Relaxed structures: Rb2ZrBr6

In Rb2ZrBr6, every Zr atom was replaced by Ti, Sn or Hf. Each began in the structure of Rb2ZrBr6, and the atoms and the lattice relaxed within its symmetry.

Rb2ZrBr6 (I4/m), relaxed in PBEsol (our DFT code):
{"group": "I4/m", "cell": {"a": 7.46, "c": 10.799}, "sites": [["Br", "4e", 0, 0, 0.2428], ["Br", "8h", 0.2167, 0.2755, 0], ["Rb", "4d", 0, 0.5, 0.25], ["Zr", "2a", 0, 0, 0]]}

Rb2ZrBr6 (I4/m), relaxed in LDA (SIESTA):
{"group": "I4/m", "cell": {"a": 7.262, "c": 10.459}, "sites": [["Br", "4e", 0, 0, 0.2488], ["Br", "8h", 0.2249, 0.7285, 0.5], ["Rb", "4d", 0, 0.5, 0.25], ["Zr", "2a", 0, 0, 0]]}

Rb2TiBr6 (I4/m), relaxed in PBEsol (our DFT code):
{"group": "I4/m", "cell": {"a": 7.352, "c": 10.415}, "sites": [["Br", "4e", 0, 0, 0.2402], ["Br", "8h", 0.2368, 0.2444, 0], ["Rb", "4d", 0, 0.5, 0.25], ["Ti", "2a", 0, 0, 0]]}

Rb2TiBr6 (I4/m), relaxed in r2SCAN (our DFT code):
{"group": "I4/m", "cell": {"a": 7.468, "c": 10.56}, "sites": [["Br", "4e", 0, 0, 0.2384], ["Br", "8h", 0.2376, 0.2393, 0], ["Rb", "4d", 0, 0.5, 0.25], ["Ti", "2a", 0, 0, 0]]}

Rb2TiBr6 (started in I4/m), relaxed in LDA (SIESTA):
{"group": "I4/mmm", "cell": {"a": 7.161, "c": 10.13}, "sites": [["Br", "4e", 0, 0, 0.2456], ["Br", "8h", 0.2457, 0.2457, 0], ["Rb", "4d", 0, 0.5, 0.25], ["Ti", "2a", 0, 0, 0]]}

Rb2SnBr6 (I4/m), relaxed in PBEsol (our DFT code) (doubtful):
{"group": "I4/m", "cell": {"a": 7.432, "c": 10.895}, "sites": [["Br", "4e", 0, 0, 0.2411], ["Br", "8h", 0.2167, 0.2776, 0], ["Rb", "4d", 0, 0.5, 0.25], ["Sn", "2a", 0, 0, 0]]}

Rb2SnBr6 (I4/m), relaxed in r2SCAN (our DFT code):
{"group": "I4/m", "cell": {"a": 7.564, "c": 10.897}, "sites": [["Br", "4e", 0, 0, 0.2411], ["Br", "8h", 0.2219, 0.2664, 0], ["Rb", "4d", 0, 0.5, 0.25], ["Sn", "2a", 0, 0, 0]]}

Rb2SnBr6 (I4/m), relaxed in LDA (SIESTA):
{"group": "I4/m", "cell": {"a": 7.171, "c": 10.833}, "sites": [["Br", "4e", 0, 0, 0.244], ["Br", "8h", 0.2046, 0.716, 0.5], ["Rb", "4d", 0, 0.5, 0.25], ["Sn", "2a", 0, 0, 0]]}

Rb2HfBr6 (I4/m), relaxed in r2SCAN (our DFT code):
{"group": "I4/m", "cell": {"a": 7.565, "c": 10.87}, "sites": [["Br", "4e", 0, 0, 0.2408], ["Br", "8h", 0.2193, 0.2667, 0], ["Hf", "2a", 0, 0, 0], ["Rb", "4d", 0, 0.5, 0.25]]}

Rb2HfBr6 (I4/m), relaxed in LDA (SIESTA):
{"group": "I4/m", "cell": {"a": 7.273, "c": 10.34}, "sites": [["Br", "4e", 0, 0, 0.2492], ["Br", "8h", 0.2373, 0.2626, 0], ["Hf", "2a", 0, 0, 0], ["Rb", "4d", 0, 0.5, 0.25]]}

Rb2TiBr6 (I4/m), held on the lattice of Rb2ZrBr6, relaxed in PBEsol (our DFT code):
{"group": "I4/m", "cell": {"a": 7.46, "c": 10.799}, "sites": [["Br", "4e", 0, 0, 0.2329], ["Br", "8h", 0.2339, 0.2406, 0], ["Rb", "4d", 0, 0.5, 0.25], ["Ti", "2a", 0, 0, 0]]}

Rb2TiBr6 (I4/m), held on the lattice of Rb2ZrBr6, relaxed in r2SCAN (our DFT code):
{"group": "I4/m", "cell": {"a": 7.568, "c": 10.952}, "sites": [["Br", "4e", 0, 0, 0.2313], ["Br", "8h", 0.2322, 0.2389, 0], ["Rb", "4d", 0, 0.5, 0.25], ["Ti", "2a", 0, 0, 0]]}

Rb2TiBr6 (I4/m), held on the lattice of Rb2ZrBr6, relaxed in LDA (SIESTA):
{"group": "I4/m", "cell": {"a": 7.27, "c": 10.44}, "sites": [["Br", "4e", 0, 0, 0.2399], ["Br", "8h", 0.2402, 0.2451, 0], ["Rb", "4d", 0, 0.5, 0.25], ["Ti", "2a", 0, 0, 0]]}
